Relaxed structures: InOBr on SiH

In the stack, the two sheets are strained by up to about 3% to share a cell.

The stack (Br20H24In20O20Si24), relaxed in r2SCAN+rVV10:
108
Lattice="7.493 0 0 0 20.1704 0 0 0 26.3638" pbc="T T F"
H 0 0.005 6.991
H 3.746 0.005 6.991
H 1.873 3.366 6.992
H 5.62 3.366 6.992
H 0 6.729 6.991
H 3.746 6.729 6.991
H 1.874 10.088 6.99
H 5.62 10.088 6.99
H -0.001 13.453 6.988
H 3.746 13.453 6.988
H 1.874 16.812 6.991
H 5.62 16.812 6.991
Si 0 0.011 8.484
Si 3.746 0.011 8.484
Si 1.873 3.373 8.485
Si 5.62 3.373 8.485
Si 0 6.735 8.482
Si 3.746 6.735 8.482
Si 1.874 10.096 8.482
Si 5.62 10.096 8.482
Si -0.001 13.459 8.479
Si 3.746 13.459 8.479
Si 1.874 16.819 8.483
Si 5.62 16.819 8.483
Si 0 2.23 9.232
Si 3.747 2.23 9.232
Si 1.873 5.593 9.227
Si 5.619 5.593 9.227
Si 0.001 8.954 9.229
Si 3.747 8.954 9.229
Si 1.872 12.315 9.218
Si 5.619 12.315 9.218
Si 0.001 15.676 9.228
Si 3.747 15.676 9.228
Si 1.873 19.038 9.227
Si 5.619 19.038 9.227
H 0.001 2.237 10.726
H 3.747 2.237 10.726
H 1.872 5.603 10.719
H 5.618 5.603 10.719
H 0.002 8.962 10.722
H 3.749 8.962 10.722
H 1.869 12.323 10.706
H 5.616 12.323 10.706
H 0.002 15.682 10.721
H 3.749 15.682 10.721
H 1.872 19.04 10.718
H 5.618 19.04 10.718
Br 2.186 0.176 13.486
Br 5.932 0.176 13.486
Br 2.182 4.199 13.486
Br 5.929 4.199 13.486
Br 2.179 8.236 13.481
Br 5.926 8.236 13.481
Br 2.189 12.271 13.501
Br 5.936 12.271 13.501
Br 2.178 16.31 13.482
Br 5.924 16.31 13.482
In 0.312 0.169 15.416
In 4.058 0.169 15.416
In 0.31 4.204 15.417
In 4.056 4.204 15.417
In 0.312 8.238 15.415
In 4.058 8.238 15.415
In 0.312 12.273 15.424
In 4.058 12.273 15.424
In 0.311 16.305 15.416
In 4.057 16.305 15.416
O 0.31 2.187 16.099
O 4.056 2.187 16.099
O 0.31 6.221 16.098
O 4.056 6.221 16.098
O 0.311 10.254 16.099
O 4.058 10.254 16.099
O 0.31 14.29 16.1
O 4.057 14.29 16.1
O 0.311 18.323 16.098
O 4.057 18.323 16.098
O 2.183 0.17 16.721
O 5.929 0.17 16.721
O 2.184 4.205 16.722
O 5.93 4.205 16.722
O 2.183 8.238 16.72
O 5.93 8.238 16.72
O 2.183 12.272 16.726
O 5.93 12.272 16.726
O 2.184 16.306 16.722
O 5.93 16.306 16.722
In 2.184 2.188 17.402
In 5.93 2.188 17.402
In 2.183 6.22 17.402
In 5.93 6.22 17.402
In 2.184 10.254 17.402
In 5.931 10.254 17.402
In 2.183 14.29 17.405
In 5.93 14.29 17.405
In 2.184 18.323 17.402
In 5.93 18.323 17.402
Br 0.309 2.187 19.33
Br 4.056 2.187 19.33
Br 0.309 6.222 19.33
Br 4.055 6.222 19.33
Br 0.309 10.256 19.331
Br 4.056 10.256 19.331
Br 0.308 14.289 19.331
Br 4.055 14.289 19.331
Br 0.309 18.322 19.33
Br 4.056 18.322 19.33
